Relaxed crystal structures

InAlSbAs (R3m), relaxed in r2SCAN+rVV10:
{"group": "R3m", "cell": {"a": 4.329, "c": 21.103}, "sites": [["In", "3a", 0, 0, 0], ["Sb", "3a", 0, 0, 0.1335], ["Al", "3a", 0, 0, 0.5091], ["As", "3a", 0, 0, 0.6251]]}

In2Ga3Sb3As2 (Imm2), relaxed in r2SCAN+rVV10:
{"group": "Imm2", "cell": {"a": 4.309, "b": 21.487, "c": 6.106}, "sites": [["Ga", "2a", 0, 0, 0], ["Sb", "2b", 0, 0.5, 0.7504], ["Ga", "4d", 0, 0.6007, 0.0019], ["Sb", "4d", 0, 0.1001, 0.7515], ["In", "4d", 0, 0.2028, 0.0382], ["As", "4d", 0, 0.6972, 0.7874]]}

LiIn2GaSb2Te2 (P-4m2), relaxed in r2SCAN+rVV10:
{"group": "P-4m2", "cell": {"a": 4.466, "c": 12.834}, "sites": [["Li", "1a", 0, 0, 0], ["Te", "2g", 0, 0.5, 0.1212], ["In", "2f", 0.5, 0.5, 0.2538], ["Sb", "2g", 0, 0.5, 0.6147], ["Ga", "1d", 0, 0, 0.5]]}

AgIn2AlSb2Te2 (P-4m2), relaxed in r2SCAN+rVV10:
{"group": "P-4m2", "cell": {"a": 4.493, "c": 12.931}, "sites": [["Ag", "1a", 0, 0, 0], ["Te", "2g", 0, 0.5, 0.1246], ["In", "2f", 0.5, 0.5, 0.256], ["Sb", "2g", 0, 0.5, 0.614], ["Al", "1d", 0, 0, 0.5]]}

Th2InSb (Fm-3m), relaxed in r2SCAN+rVV10:
{"group": "Fm-3m", "cell": {"a": 7.712}, "sites": [["Th", "8c", 0.25, 0.25, 0.25], ["In", "4a", 0, 0, 0], ["Sb", "4b", 0.5, 0.5, 0.5]]}

Th2InSb (R-3m), relaxed in r2SCAN+rVV10:
{"group": "R-3m", "cell": {"a": 4.491, "c": 22.238}, "sites": [["In", "3a", 0, 0, 0], ["Sb", "3b", 0, 0, 0.5], ["Th", "6c", 0, 0, 0.2512]]}

Li2In4GaAlSb4Te4 (P-42m), relaxed in r2SCAN+rVV10:
{"group": "P-42m", "cell": {"a": 6.325, "c": 12.826}, "sites": [["Li", "1a", 0, 0, 0], ["Li", "1d", 0.5, 0.5, 0], ["Ga", "1c", 0, 0, 0.5], ["Al", "1b", 0.5, 0.5, 0.5], ["In", "4m", 0, 0.5, 0.2535], ["Te", "4n", 0.2503, 0.2503, 0.1209], ["Sb", "4n", 0.2491, 0.2491, 0.615]]}

CsIn2GaSb2Te2 (I-4m2), relaxed in r2SCAN+rVV10:
{"group": "I-4m2", "cell": {"a": 4.464, "c": 28.575}, "sites": [["Ga", "2a", 0, 0, 0], ["Sb", "4f", 0, 0.5, 0.0516], ["In", "4e", 0, 0, 0.6107], ["Te", "4f", 0, 0.5, 0.6708], ["Cs", "2c", 0, 0.5, 0.25]]}
